Relaxed structures from a DFT study of benzaldehyde adsorbed on amorphous SiO2 with 2.1 OSiMe3 and 2.1 OH per nm²

They can include metastable forms and reference structures, such as a clean host or a free molecule. Learned potentials proposed many of the starting structures, and made any amorphous part.

A slab (C9H36O60Si32), relaxed in r2SCAN+rVV10 with the first 34 atoms held:
137
Lattice="12.0481 0 0 -0.1842 12.0409 0 0 0 31" pbc="T T F"
H 6.495 8.504 5
H 1.397 2.37 5.221
H 5.891 4.253 5.189
H 11.44 11.547 5.236
O 0.269 11.591 5.618
O 0.771 2.226 5.933
O 8.161 3.645 6.092
H 10.633 4.226 6.212
Si 6.606 3.958 6.436
Si 6.571 8.685 6.449
Si 0.771 0.764 6.654
O 7.192 10.182 6.744
H 2.94 4.14 6.884
Si 9.444 3.98 7.027
O 5.941 2.668 7.147
O 7.549 7.546 7.092
O 5.076 8.57 7.086
O 2.237 0.405 7.21
O 6.488 5.182 7.481
O 9.145 0.083 7.704
O 11.695 0.874 7.784
O 9.067 5.368 7.81
O 3.884 10.753 7.875
O 9.703 2.679 7.951
Si 7.654 6.183 7.968
Si 7.948 10.878 8
Si 3.326 0.06 8.346
Si 10.2 1.178 8.301
Si 4.285 9.267 8.312
O 8.806 9.659 8.647
O 2.967 8.441 8.835
O 6.863 11.426 9.101
O 5.329 9.28 9.562
O 2.308 11.819 9.685
Si 3.014 4.295 8.331
O 3.015 5.892 8.454
O 4.473 1.163 8.661
Si 5.366 2.514 8.669
O 4.384 3.745 8.989
O 1.806 3.598 9.161
O 7.32 6.435 9.53
Si 2.852 7.017 9.57
O 6.53 2.616 9.813
O 10.331 1.089 9.907
Si 9.205 9.471 10.21
O 1.409 6.782 10.273
O 10.688 10.013 10.47
O 11.734 3.249 10.559
O 4.141 7.02 10.569
Si 1.301 3.312 10.677
O 9.008 7.963 10.72
Si 7.103 11.475 10.7
O 9.04 3.16 10.797
Si 10.454 2.345 10.936
Si 4.964 8.393 10.907
Si 7.602 2.431 11.02
Si 7.663 7.081 10.966
Si 2.013 0.291 11.14
O 7.926 0.85 11.088
O 8.187 10.359 11.102
O 1.977 1.925 11.222
O 0.322 11.828 11.363
O 6.411 7.995 11.496
O 1.682 4.577 11.65
Si 1.156 6.124 11.742
O 5.848 11.251 11.694
O 3.953 9.241 11.839
Si 11.416 10.608 11.783
O 7.951 6.019 12.133
O 11.688 6.166 12.318
O 0.251 9.367 12.32
O 2.759 11.617 12.268
O 10.725 1.82 12.432
O 7.114 2.771 12.534
O 1.939 7.181 12.714
O 10.325 11.237 12.833
Si 3.359 10.261 12.945
Si 1.145 8.473 13.339
H 7.984 10.269 13.349
Si 5.953 11.206 13.338
Si 10.304 0.691 13.504
Si 8.261 6.315 13.72
O 9.702 7.074 13.797
O 7.148 10.218 13.83
O 6.233 0.669 13.877
O 8.763 1.027 13.893
Si 7.351 1.826 13.853
Si 11.225 6.566 13.852
O 2.272 9.495 13.877
O 4.571 10.642 13.93
H 7.026 8.166 14.159
O 7.117 7.233 14.396
O 0.092 7.832 14.382
O 8.468 4.951 14.525
H 7.792 4.285 14.716
O 11.213 0.764 14.82
O 11.485 5.321 14.812
H 4.027 2.188 15.139
O 7.116 2.741 15.155
H 10.572 9.679 15.22
H 5.191 5.096 15.559
H 1.362 10.956 15.644
H 0.663 2.723 15.696
H 9.144 10.534 15.817
H 1.94 3.93 15.871
C 10.198 10.322 16.018
H 4.679 0.859 16.095
C 4.487 1.933 16.096
Si 11.183 11.891 16.21
C 1.014 3.552 16.314
Si 6.023 2.928 16.421
Si 11.79 4.906 16.386
H 1.693 0.458 16.486
C 5.637 4.742 16.492
C 0.946 11.563 16.45
H 9.756 3.526 16.59
H 6.528 5.348 16.671
H 3.753 2.144 16.879
H 1.348 6.74 16.854
H 10.238 9.743 16.946
C 10.192 4.351 17.157
H 9.468 5.169 17.152
H 1.256 3.164 17.307
H 4.926 4.948 17.296
C 0.414 6.388 17.296
H 11.755 7.221 17.278
H 1.123 11.03 17.388
H 9.648 1.127 17.451
C 10.685 0.834 17.632
H 11.261 1.742 17.809
H 7.119 1.28 17.903
C 6.874 2.343 17.965
H 7.8 2.895 18.141
H 10.337 4.024 18.189
H 0.609 6.138 18.342
H 10.707 0.238 18.548
H 6.229 2.482 18.837
